Relaxed surfaces of AuNa2 (I4/mcm)

Miller indices refer to the conventional cell with roughly a = 7.3 Å, c = 5.5 Å. A slab's termination, or an adsorbate's site, needn't be the most stable one. Unless it was free, the lattice is the bulk crystal's, which may come from another functional.

A (110) slab (12 Au and 24 Na atoms), relaxed in r2SCAN+rVV10:
36
Lattice="5.8346 0 0 0.488 9.8079 0 0 0 30.1886" pbc="T T F"
Na 2.542 7.494 7.45
Na 5.608 9.673 7.447
Na 2.222 1.33 8.995
Na 5.437 6.025 8.992
Au 1.156 8.581 9.873
Au 5.156 1.251 9.999
Au 2.501 6.105 10
Au 3.83 3.679 10.063
Na 4.072 8.581 10.635
Na 0.912 3.679 10.763
Na 0.703 0.362 12.486
Na 3.786 2.067 12.543
Na 3.865 5.288 12.549
Na 1.126 6.994 12.491
Na 0.911 3.685 14.304
Na 4.075 8.576 14.269
Au 5.166 1.223 15.079
Au 3.83 3.681 15.11
Au 2.493 6.133 15.108
Au 1.157 8.579 15.081
Na 2.25 1.219 15.885
Na 5.409 6.136 15.92
Na 5.21 2.837 17.646
Na 5.619 9.424 17.64
Na 2.458 4.542 17.703
Na 2.523 7.718 17.698
Na 2.25 1.225 19.425
Na 5.412 6.131 19.554
Au 5.166 1.225 20.126
Au 3.84 3.653 20.189
Au 1.149 8.607 20.189
Au 2.494 6.131 20.315
Na 0.939 3.574 21.194
Na 4.047 8.687 21.197
Na 3.876 5.039 22.741
Na 1.107 7.218 22.739

A (101) slab (8 Au and 16 Na atoms), relaxed in r2SCAN+rVV10:
24
Lattice="5.8346 0 0 1.3366 5.6794 0 0 0 30.9814" pbc="T T F"
Na 3.662 0.128 7.269
Na 1.89 3.337 7.728
Au 0.746 0.586 7.975
Na 5.042 2.533 9.542
Au 6.42 5.119 9.976
Na 2.25 0.169 10.327
Na 2.204 3.347 11.782
Au 5.12 4.057 12.183
Na 5.178 1.071 12.487
Na 2.444 0.347 14.041
Au 3.809 3.014 14.383
Na 0.903 3.74 14.717
Na 5.419 1.267 16.264
Au 2.514 1.993 16.598
Na 3.879 4.661 16.94
Na 1.145 3.936 18.495
Au 1.202 0.95 18.798
Na 4.118 1.66 19.199
Na 4.073 4.838 20.654
Au 7.074 5.568 21.006
Na 1.28 2.474 21.439
Au 5.577 4.422 23.006
Na 4.432 1.671 23.254
Na 2.66 4.879 23.712

A (100) slab (8 Au and 16 Na atoms), relaxed in r2SCAN+rVV10:
24
Lattice="5.5853 0 0 0 7.2448 0 0 0 28.1966" pbc="T T F"
Na 0 1.942 7.201
Na 2.793 5.302 7.201
Au 1.396 0 8.863
Au 4.189 0 8.863
Na 2.793 2.465 9.782
Na 0 4.78 9.782
Na 0 1.278 11.098
Na 2.793 5.967 11.098
Au 1.396 3.622 12.288
Au 4.189 3.622 12.288
Na 2.793 1.261 13.53
Na 0 5.984 13.53
Na 0 2.362 14.666
Na 2.793 4.883 14.666
Au 1.396 0 15.908
Au 4.189 0 15.908
Na 2.793 2.345 17.099
Na 0 4.9 17.099
Na 0 1.157 18.414
Na 2.793 6.087 18.414
Au 1.396 3.622 19.334
Au 4.189 3.622 19.334
Na 2.793 1.68 20.996
Na 0 5.565 20.996

A (213) slab (14 Au and 28 Na atoms), relaxed in r2SCAN+rVV10:
42
Lattice="5.8346 0 0 1.3366 15.5629 0 0 0 26.1828" pbc="T T F"
Na 1.795 2.93 6.971
Na 5.057 15.277 7.479
Au 0.806 0.348 7.98
Na 3.765 5.86 8.432
Na 1.956 13.06 8.649
Au 0.842 5.073 8.722
Na 5.102 2.615 9.059
Na 3.77 9.852 9.104
Au 6.695 10.515 9.626
Na 0.717 7.629 10.205
Au 6.491 15.376 10.265
Na 2.292 0.586 10.396
Na 5.128 12.77 10.664
Na 2.328 4.111 10.941
Au 5.204 4.912 11.067
Au 5.161 9.955 11.872
Na 2.308 10.735 12.069
Na 5.213 2.1 12.241
Na 3.814 7.301 12.181
Na 2.231 14.175 12.557
Au 5.157 14.974 12.698
Au 3.839 4.489 13.485
Na 0.93 5.288 13.626
Na 2.446 1.8 13.941
Na 5.182 12.162 14.002
Na 0.853 8.728 14.114
Au 3.835 9.508 14.311
Au 3.792 14.551 15.116
Na 6.668 15.352 15.242
Na 3.868 6.693 15.519
Na 5.367 3.314 15.786
Au 2.505 4.087 15.918
Na 2.444 11.834 15.978
Au 2.301 8.947 16.556
Na 2.558 1.285 17.124
Na 5.226 9.611 17.079
Na 1.205 6.403 17.533
Au 2.319 14.39 17.461
Na 5.231 13.603 17.751
Au 1.019 3.552 18.203
Na 3.939 4.186 18.704
Na 5.864 0.97 19.212

A (211) slab (10 Au and 20 Na atoms), relaxed in r2SCAN+rVV10:
30
Lattice="5.8346 0 0 1.8247 8.964 0 0 0 27.4316" pbc="T T F"
Na 5.179 3.581 7.47
Na 5.475 7.576 7.534
Au 2.535 8.089 7.736
Na 2.225 1.568 8.091
Na 2.463 5.292 8.554
Au 5.065 1.086 8.924
Au 3.769 3.134 10.192
Na 2.52 7.898 10.547
Na 5.393 5.624 10.786
Na 0.868 2.667 10.85
Na 3.739 0.275 11.4
Au 2.462 5.096 11.622
Au 6.975 7.051 13.027
Na 3.856 2.889 13.208
Na 4.084 6.573 13.655
Na 0.901 0.559 13.777
Na 1.13 4.243 14.224
Au 3.846 0.082 14.405
Au 2.524 2.037 15.81
Na 7.082 6.858 16.031
Na 5.427 1.509 16.646
Na 4.118 4.465 16.581
Na 4.291 8.199 16.885
Au 1.217 3.998 17.24
Au 5.756 6.047 18.508
Na 2.523 1.84 18.878
Na 2.761 5.565 19.34
Au 4.276 8.008 19.696
Na 7.171 8.521 19.898
Na 5.641 3.552 19.962

A (411) slab (14 Au and 28 Na atoms), relaxed in r2SCAN+rVV10:
42
Lattice="9.1478 0 0 2.2463 9.5596 0 0 0 26.6185" pbc="T T F"
Na 4.475 0.937 7.404
Na 9.368 0.975 7.427
Au 8.663 3.688 8.221
Na 5.96 4.516 8.799
Na 8.667 6.621 8.792
Au 6.929 1.645 8.902
Na 3.568 7.161 8.906
Na 2.32 3.868 9.079
Au 7.605 9.166 9.787
Na 2.584 0.471 10.453
Au 6.002 7.089 10.459
Na 10.422 9.278 10.788
Na 8.876 2.887 10.907
Na 5.177 2.307 11.098
Au 4.196 5.121 11.169
Au 2.487 3.107 12.046
Na 1.44 5.931 12.087
Na 6.994 5.24 12.512
Na 7.823 8.365 12.55
Na 4.108 7.751 12.671
Au 0.839 1.024 12.894
Au 10.555 8.536 13.725
Na 7.286 1.809 13.948
Na 3.571 1.195 14.069
Na 4.4 4.32 14.107
Na 9.954 3.629 14.531
Au 8.907 6.452 14.572
Au 7.198 4.438 15.45
Na 6.217 7.253 15.521
Na 2.518 6.673 15.712
Na 0.972 0.282 15.83
Au 5.392 2.47 16.159
Na 8.81 9.088 16.166
Au 3.789 0.394 16.831
Na 9.074 5.692 17.54
Na 7.826 2.399 17.713
Au 4.465 7.915 17.716
Na 2.728 2.939 17.827
Na 5.434 5.043 17.819
Au 2.731 5.872 18.397
Na 2.026 8.585 19.191
Na 6.919 8.623 19.215

A (210) slab (14 Au and 28 Na atoms), relaxed in r2SCAN+rVV10:
42
Lattice="5.5853 0 0 0 16.1999 0 0 0 25.6622" pbc="T T F"
Na 0 13.229 7.508
Na 0 5.584 7.568
Na 0 0.512 7.968
Au 1.41 3.105 8.197
Au 4.175 3.105 8.197
Na 0 9.751 8.485
Na 2.793 8.049 9.041
Na 2.793 11.904 9.479
Na 2.793 0.963 9.614
Au 1.404 14.587 9.696
Au 4.182 14.587 9.696
Na 2.793 4.783 10.154
Na 0 3.238 10.742
Na 0 6.978 11.103
Au 1.396 9.699 11.114
Au 4.189 9.699 11.114
Na 0 12.381 11.129
Na 0 16.115 11.858
Na 2.793 14.634 12.37
Na 2.793 7.534 12.702
Au 1.398 4.86 12.831
Au 4.187 4.86 12.831
Na 2.793 2.186 12.96
Na 2.793 11.286 13.293
Na 0 9.805 13.804
Au 1.396 0.021 14.548
Au 4.189 0.021 14.548
Na 0 13.539 14.533
Na 0 2.742 14.559
Na 0 6.482 14.92
Na 2.793 4.937 15.508
Na 2.793 8.757 16.048
Au 1.404 11.333 15.966
Au 4.182 11.333 15.966
Na 2.793 14.016 16.184
Na 2.793 1.671 16.621
Na 0 16.169 17.178
Au 1.41 6.615 17.465
Au 4.175 6.615 17.465
Na 0 9.208 17.694
Na 0 4.136 18.094
Na 0 12.691 18.154

A (431) slab (16 Au and 32 Na atoms), relaxed in r2SCAN+rVV10:
48
Lattice="5.8346 0 0 -3.5219 17.912 0 0 0 25.4448" pbc="T T F"
Na 3.591 1.017 7.334
Na 3.875 6.726 7.491
Na 1.632 15.814 7.746
Au -1.269 16.351 7.789
Na 1.095 8.713 7.945
Au 0.639 0.549 8.404
Na 0.95 5.103 8.706
Na 1.32 12.036 8.848
Au 5.114 2.728 9.208
Na -1.434 13.82 9.291
Au 3.8 4.994 9.792
Na -1.724 9.94 9.817
Na 2.23 2.464 9.949
Au 2.503 7.359 10.167
Na -1.468 16.834 10.556
Au 1.181 9.733 10.738
Na -0.385 7.136 10.948
Na 5.092 0.398 11.041
Au -0.163 12.087 11.439
Na 1.42 14.714 11.429
Na -0.661 3.454 12.059
Na 2.776 11.843 12.141
Au -1.49 14.418 12.28
Na 2.423 5.082 12.405
Na 2.563 8.131 13.04
Au -2.881 16.707 13.165
Na 2.21 1.369 13.304
Na -0.187 9.759 13.386
Au 5.149 1.126 14.006
Na 0.044 16.41 14.016
Na -0.106 12.815 14.404
Na -0.464 6.077 14.497
Au 3.805 3.48 14.707
Na 2.932 14.291 14.889
Au 2.483 5.854 15.278
Na 2.756 10.749 15.495
Na 0.875 3.273 15.628
Au 1.186 8.219 15.652
Au -0.128 10.485 16.236
Na -2.936 17.305 16.154
Na 3.666 1.177 16.597
Na 4.036 8.11 16.739
Au -1.488 12.664 17.041
Na 3.891 4.5 17.5
Au 2.733 14.774 17.656
Na -0.168 15.311 17.698
Na 1.111 6.487 17.954
Na 1.395 12.196 18.11

A (310) slab (10 Au and 20 Na atoms), relaxed in r2SCAN+rVV10 with the first 12 atoms held:
30
Lattice="5.5853 0 0 2.7926 11.4551 0 0 0 26.3647" pbc="T T F"
Na 5.585 9.516 11.992
Na 2.793 1.849 12.082
Au 4.189 6.873 12.434
Au 6.982 6.873 12.434
Na 5.585 0.442 12.786
Na 5.585 4.23 12.875
Na 2.793 4.934 14.283
Na 2.793 8.722 14.373
Au 1.396 2.291 14.725
Au 4.189 2.291 14.725
Na 5.585 7.315 15.077
Na 5.585 11.103 15.166
Na 2.793 6.817 7.125
Au 1.38 4.467 8.081
Au 4.205 4.467 8.081
Na 2.793 1.855 8.154
Na 5.585 9.719 8.21
Na 5.585 6.484 9.744
Na 5.585 2.538 9.759
Au 4.184 11.443 10.172
Au 6.987 11.443 10.172
Na 2.793 8.77 10.434
Na 2.793 5.005 10.56
Na 5.585 4.213 16.56
Na 5.585 0.376 16.741
Au 4.186 9.2 16.883
Au 6.985 9.2 16.883
Na 2.793 2.532 17.367
Na 2.793 6.787 17.764
Na 5.585 10.408 19.071

A (510) slab (16 Au and 32 Na atoms), relaxed in r2SCAN+rVV10:
48
Lattice="5.5853 0 0 2.7926 18.4707 0 0 0 26.2977" pbc="T T F"
Na 2.793 13.589 7.176
Na 5.585 16.84 7.799
Na 5.585 6.552 8.397
Au 4.207 11.363 8.403
Au 6.964 11.363 8.403
Na 5.585 2.145 8.55
Na 2.793 8.807 8.801
Na 2.793 4.981 9.369
Na 5.585 13.567 9.797
Au 4.186 18.377 9.831
Au 6.985 18.377 9.831
Na 2.793 15.79 10.24
Na 5.585 9.683 10.357
Na 2.793 12.106 10.828
Au 1.402 7.127 10.951
Au 4.183 7.127 10.951
Na 2.793 2.091 11.232
Na 5.585 4.496 11.607
Na 5.585 16.678 11.757
Na 5.585 0.784 12.261
Au 4.19 14.15 12.471
Au 6.981 14.15 12.471
Na 2.793 9.171 12.742
Na 2.793 5.425 13.029
Na 5.585 11.625 13.269
Na 5.585 7.878 13.556
Au 1.397 2.9 13.827
Au 4.188 2.9 13.827
Na 2.793 16.265 14.037
Na 2.793 0.371 14.541
Na 2.793 12.554 14.691
Na 5.585 14.959 15.066
Au 4.195 9.923 15.346
Au 6.976 9.923 15.346
Na 5.585 4.944 15.469
Na 2.793 7.367 15.941
Na 5.585 1.26 16.058
Na 2.793 3.483 16.501
Au 4.186 17.143 16.467
Au 6.985 17.143 16.467
Na 5.585 12.069 16.929
Na 5.585 8.243 17.496
Na 2.793 14.905 17.747
Au 1.414 5.687 17.894
Au 4.171 5.687 17.894
Na 2.793 10.498 17.9
Na 2.793 0.21 18.499
Na 5.585 3.461 19.122

A (312) slab (12 Au and 24 Na atoms), relaxed in r2SCAN+rVV10:
36
Lattice="5.8346 0 0 0.488 14.1834 0 0 0 25.4474" pbc="T T F"
Na 4.389 12.784 7.501
Au 1.441 13.18 7.814
Na 1.61 10.263 7.946
Na 5.316 3.488 8.331
Na 2.381 1.389 8.539
Au 5.238 0.75 9.274
Na 5.516 7.438 9.273
Au 2.599 7.968 9.493
Na 2.572 5.036 9.678
Na 4.155 10.302 10.404
Na 1.245 12.546 10.524
Au 3.88 2.561 10.861
Au 1.172 9.704 11.051
Na 0.972 1.989 11.442
Na 4.293 13.762 11.6
Na 5.441 4.902 11.97
Na 2.57 7.218 12.236
Au 2.534 4.244 12.62
Au 5.613 11.325 12.828
Na 5.577 8.352 13.211
Na 2.707 10.668 13.477
Na 3.854 1.807 13.848
Na 1.341 13.581 14.006
Au 1.141 5.865 14.397
Au 4.267 13.008 14.586
Na 1.068 3.024 14.924
Na 3.992 5.267 15.043
Na 5.575 10.533 15.77
Au 5.548 7.602 15.954
Au 2.421 0.636 16.174
Na 2.631 8.131 16.175
Na 5.766 14.18 16.909
Na 2.832 12.082 17.116
Na 0.702 5.306 17.502
Au 0.872 2.389 17.633
Na 3.758 2.786 17.946

A (312) slab (12 Au and 24 Na atoms), relaxed in r2SCAN+rVV10:
36
Lattice="5.8346 0 0 0.488 14.1834 0 0 0 24.9032" pbc="T T F"
Na 0.886 5.479 7.258
Na 3.828 3.019 7.46
Na 1.028 9.468 8.06
Au 0.886 2.809 8.283
Au 3.917 9.915 8.373
Na 3.933 6.995 8.569
Na 1.926 0.132 8.794
Na 5.395 12.253 9.205
Au 5.231 4.599 9.787
Au 2.439 11.62 9.915
Na 2.376 4.04 10.347
Na 5.142 1.555 10.407
Na 0.956 6.936 10.881
Na 3.875 9.192 11.081
Au 3.887 6.276 11.574
Au 1.126 13.339 11.567
Na 1.06 10.354 12.202
Na 4.068 12.767 12.171
Na 2.254 1.416 12.732
Na 5.263 3.83 12.701
Au 5.197 0.845 13.337
Au 2.436 7.907 13.33
Na 2.448 4.991 13.823
Na 5.367 7.247 14.022
Na 1.18 12.628 14.496
Na 3.947 10.144 14.556
Au 3.883 2.564 14.988
Au 1.092 9.584 15.116
Na 0.928 1.93 15.698
Na 4.396 14.052 16.11
Na 2.39 7.188 16.334
Au 2.405 4.268 16.531
Au 5.437 11.374 16.62
Na 5.294 4.715 16.843
Na 2.495 11.165 17.443
Na 5.437 8.705 17.646
